Relaxed structures: P63/m Ti3Se4(11-20) on Fm-3m Cu(100)

1 cell of Ti3Se4(11-20) on 10 of Cu(100), with [0001] along [001]; the film is strained by +4.5% and +0.0% in the plane and −1.3% along its normal. The learned potential PET-MAD placed the film on the substrate, for up to three pairs of terminations. DFT then relaxed up to 6 Å on each side of the interface, with the rest of the substrate held and the rest of the film rigid, and the same atoms of each slab alone.

The interface (70 Cu, 24 Se and 18 Ti atoms), relaxed in r2SCAN+rVV10:
112
Lattice="2.5239 2.5239 0 -12.6197 12.6197 0 0 0 40.32" pbc="T T F"
Cu 0 2.523 7.125
Cu 2.524 2.523 7.125
Cu -2.524 5.047 7.125
Cu 0 5.047 7.125
Cu -5.048 7.571 7.125
Cu -2.524 7.571 7.125
Cu -7.572 10.095 7.125
Cu -5.048 10.095 7.125
Cu -10.096 12.618 7.125
Cu -7.572 12.618 7.125
Cu 1.261 1.261 8.843
Cu -1.263 3.784 8.843
Cu 1.261 3.784 8.843
Cu -3.787 6.308 8.843
Cu -1.263 6.308 8.843
Cu -6.311 8.832 8.843
Cu -3.787 8.832 8.843
Cu -8.834 11.356 8.843
Cu -6.311 11.356 8.843
Cu -8.834 13.88 8.843
Cu 0.001 0.001 10.621
Cu -2.523 2.525 10.621
Cu 0.001 2.525 10.621
Cu -5.047 5.049 10.621
Cu -2.523 5.049 10.621
Cu -7.571 7.573 10.621
Cu -5.047 7.573 10.621
Cu -10.095 10.097 10.621
Cu -7.571 10.097 10.621
Cu -10.095 12.62 10.621
Cu -1.262 1.262 12.374
Cu 1.262 1.262 12.374
Cu -3.786 3.786 12.374
Cu -1.262 3.786 12.374
Cu -6.31 6.31 12.374
Cu -3.786 6.31 12.374
Cu -8.834 8.834 12.374
Cu -6.31 8.834 12.374
Cu -11.358 11.358 12.374
Cu -8.834 11.358 12.374
Cu -5.017 5.019 14.142
Cu -5.014 7.539 14.107
Cu -7.549 7.552 14.118
Cu -10.121 10.125 14.141
Cu -7.577 10.105 14.125
Cu -0.02 0.022 14.168
Cu -2.533 2.536 14.174
Cu -0.012 2.538 14.173
Cu -2.517 5.044 14.162
Cu -10.117 12.644 14.151
Cu -8.831 8.839 15.804
Cu -6.256 8.785 15.844
Cu -6.25 6.251 15.866
Cu -3.766 6.294 15.95
Cu -11.375 11.381 15.943
Cu -8.855 11.387 15.925
Cu -1.295 1.298 15.982
Cu 1.251 1.277 15.978
Cu -3.806 3.813 15.993
Cu -1.3 3.831 15.979
Cu -7.482 7.485 17.542
Cu -7.532 10.073 17.512
Cu -0.002 0.008 17.692
Cu -0.011 2.537 17.708
Cu -2.599 2.608 17.725
Cu -5.024 7.55 17.697
Cu -10.119 10.128 17.692
Cu -10.084 12.616 17.743
Cu -5.057 5.064 17.785
Cu -2.605 5.144 17.895
Se -8.635 8.685 19.232
Se -6.09 6.153 19.883
Ti -6.162 8.741 19.921
Se -2.261 2.333 20.004
Ti -8.543 11.12 20.036
Ti -4.069 4.135 20.082
Se -11.039 11.096 20.637
Ti -1.208 3.803 21.762
Se -3.003 5.596 21.885
Se -7.309 9.893 21.941
Se 0.649 1.937 21.956
Ti -9.803 9.864 22.543
Ti -12.132 12.194 22.863
Se -2.436 2.506 23.639
Se -9.638 12.223 23.587
Ti 0.096 2.489 24.397
Ti -2.316 4.922 24.714
Se -8.938 9.011 24.849
Se -0.04 0.092 25.307
Ti -10.714 10.774 25.423
Se -4.734 4.813 25.538
Se -1.046 3.629 26.542
Ti -7.689 10.298 26.652
Se -5.74 8.351 26.78
Se -9.464 12.053 27.23
Ti -3.462 3.522 27.369
Ti -5.878 5.977 27.699
Se -3.325 5.925 28.453
Se -8.749 8.83 28.531
Ti -6.209 8.819 29.275
Ti -8.656 11.255 29.547
Se -2.522 2.592 29.605
Se -11.191 11.262 30.093
Se -6.322 6.406 30.177
Ti -4.301 4.374 30.31
Ti -1.233 3.828 31.262
Se -7.48 10.085 31.506
Ti -10.01 10.093 31.956
Se 0.494 2.114 32.055
Se -2.852 5.446 32.138
Ti -12.073 12.155 32.219
Se -9.742 12.344 33.36

The strained slab of P63/m Ti3Se4(11-20) alone (24 Se and 18 Ti atoms), relaxed in r2SCAN+rVV10:
42
Lattice="2.5239 2.5239 0 -12.6197 12.6197 0 0 0 28" pbc="T T F"
Se -8.601 8.71 6.633
Ti -6.277 8.911 7.798
Se -2.908 3.019 7.853
Se -6.252 6.362 7.942
Ti -8.358 10.989 7.984
Se -10.877 10.984 8.505
Ti -4.509 4.622 8.753
Ti -1.483 4.118 9.694
Se 0.586 2.042 9.86
Se -7.201 9.833 9.879
Se -3.255 5.892 10.426
Ti -9.721 9.828 10.474
Ti -12.15 12.254 10.777
Se -9.619 12.247 11.499
Se -2.438 2.55 11.564
Ti 0.123 2.502 12.333
Ti -2.296 4.943 12.677
Se -8.918 9.032 12.811
Se -0.02 0.113 13.269
Ti -10.694 10.796 13.386
Se -4.714 4.834 13.5
Se -1.026 3.65 14.504
Ti -7.669 10.319 14.614
Se -5.72 8.372 14.742
Se -9.444 12.074 15.192
Ti -3.442 3.543 15.331
Ti -5.859 5.998 15.661
Se -3.305 5.946 16.416
Se -8.729 8.851 16.493
Ti -6.189 8.841 17.237
Ti -8.636 11.276 17.509
Se -2.502 2.613 17.567
Se -6.302 6.427 18.139
Se -11.171 11.283 18.055
Ti -4.281 4.396 18.272
Ti -1.213 3.849 19.224
Se -7.46 10.106 19.468
Ti -9.99 10.114 19.918
Se 0.514 2.136 20.017
Se -2.832 5.468 20.1
Ti -12.053 12.177 20.181
Se -9.722 12.365 21.322
